Relaxed surfaces of Sn2Mg3Nb15 (P-4m2)

Miller indices refer to the conventional cell with roughly a = 5.3 Å, c = 26.4 Å. A slab's termination, or an adsorbate's site, needn't be the most stable one. Unless it was free, the lattice is the bulk crystal's, which may come from another functional.

A (111) slab (18 Mg, 90 Nb and 12 Sn atoms), relaxed in r2SCAN with the first 48 atoms held:
120
Lattice="7.5191 0 0 3.7596 26.3992 0 0 0 26.451" pbc="T T F"
Mg 1.88 8.286 11.111
Nb 8.411 16.109 11.238
Nb 4.706 3.008 11.294
Nb 3.76 22.692 11.285
Mg 5.639 10.85 11.48
Nb 6.617 18.676 11.619
Nb 2.857 5.582 11.71
Nb 3.76 25.328 11.664
Mg 9.399 13.407 11.848
Nb 7.519 1.565 12.043
Nb 8.466 21.249 12.034
Nb 4.651 8.149 12.09
Mg 5.639 15.971 12.217
Nb 7.519 4.203 12.423
Nb 6.576 23.899 12.411
Nb 2.863 10.705 12.452
Mg 9.399 18.542 12.587
Nb 4.702 0.09 12.784
Nb 7.519 6.767 12.792
Nb 4.657 13.272 12.822
Sn 5.639 21.147 12.962
Nb 2.813 2.739 13.169
Nb 7.519 9.304 13.157
Nb 2.868 15.827 13.195
Sn 9.399 23.736 13.334
Nb 4.662 5.325 13.496
Nb 7.519 11.861 13.525
Nb 4.662 18.397 13.554
Sn 5.639 26.385 13.715
Nb 2.868 7.895 13.855
Nb 7.519 14.419 13.893
Nb 10.332 20.984 13.881
Sn 5.639 2.575 14.088
Nb 4.657 10.45 14.228
Nb 7.519 16.955 14.258
Nb 4.702 23.632 14.266
Mg 1.88 5.18 14.463
Nb 2.863 13.017 14.597
Nb 7.519 19.519 14.627
Nb 10.336 26.222 14.638
Mg 5.639 7.751 14.832
Nb 0.947 2.473 15.016
Nb 4.651 15.573 14.959
Nb 7.519 22.157 15.006
Mg 1.88 10.315 15.201
Nb 2.857 18.14 15.34
Nb 6.617 5.046 15.431
Nb 7.519 24.793 15.385
Mg 5.54 8.888 7.244
Mg 1.82 11.464 7.529
Mg 5.666 14 7.896
Nb 7.519 23.212 7.993
Nb 6.34 6.047 8.189
Nb 7.6 25.785 8.196
Mg 9.322 16.448 8.296
Nb 8.563 8.718 8.466
Nb 4.554 21.928 8.622
Nb 3.833 2.032 8.655
Mg 5.751 19.078 8.729
Nb 10.239 24.249 8.69
Nb 6.479 11.266 8.803
Nb 3.823 4.809 8.895
Nb 1.176 0.738 9.002
Nb 3.8 7.267 9.214
Nb 8.473 13.795 9.212
Sn 9.363 21.508 9.264
Nb 6.532 3.473 9.456
Nb 3.702 9.881 9.478
Nb 6.531 16.337 9.591
Sn 5.546 24.389 9.651
Nb 8.337 5.948 9.757
Nb 3.743 12.382 9.847
Sn 5.846 0.517 9.941
Nb 8.531 18.749 9.945
Nb 6.593 8.394 9.96
Nb 3.763 14.947 10.21
Nb 6.534 21.619 10.168
Nb 8.445 10.959 10.298
Sn 1.826 3.176 10.362
Nb 8.47 24.15 10.528
Nb 3.717 17.438 10.575
Nb 6.552 13.559 10.677
Nb 2.873 0.413 10.883
Mg 5.645 5.743 10.871
Nb 3.814 20.029 10.853
Mg 5.658 12.888 15.537
Nb 3.769 1.027 15.758
Nb 4.739 20.61 15.757
Mg 9.373 15.399 15.881
Nb 8.439 7.605 15.953
Mg 5.683 17.908 16.137
Nb 10.269 23.368 16.068
Nb 3.74 3.687 16.22
Nb 6.63 10.185 16.345
Nb 3.729 6.308 16.405
Nb 4.793 25.934 16.426
Nb 8.413 12.689 16.708
Sn 9.413 20.6 16.739
Nb 6.5 2.18 16.83
Nb 3.786 8.791 16.924
Nb 1.026 4.836 17.127
Nb 3.753 11.363 17.113
Nb 6.625 15.25 17.056
Sn 5.538 23.11 17.103
Nb 8.364 17.725 17.299
Nb 6.496 7.367 17.428
Nb 6.655 20.118 17.506
Sn 9.548 25.801 17.504
Nb 3.758 13.896 17.612
Nb 3.781 16.49 17.75
Nb 8.286 23.169 17.667
Nb 8.649 9.834 17.814
Sn 1.706 2.023 17.852
Nb 4.023 19.026 18.066
Nb 6.727 25.671 18.065
Nb 6.36 12.387 18.177
Nb 4.452 1.81 18.331
Mg 5.638 4.652 18.279
Nb 8.675 14.847 18.505
Nb 6.29 17.493 18.799
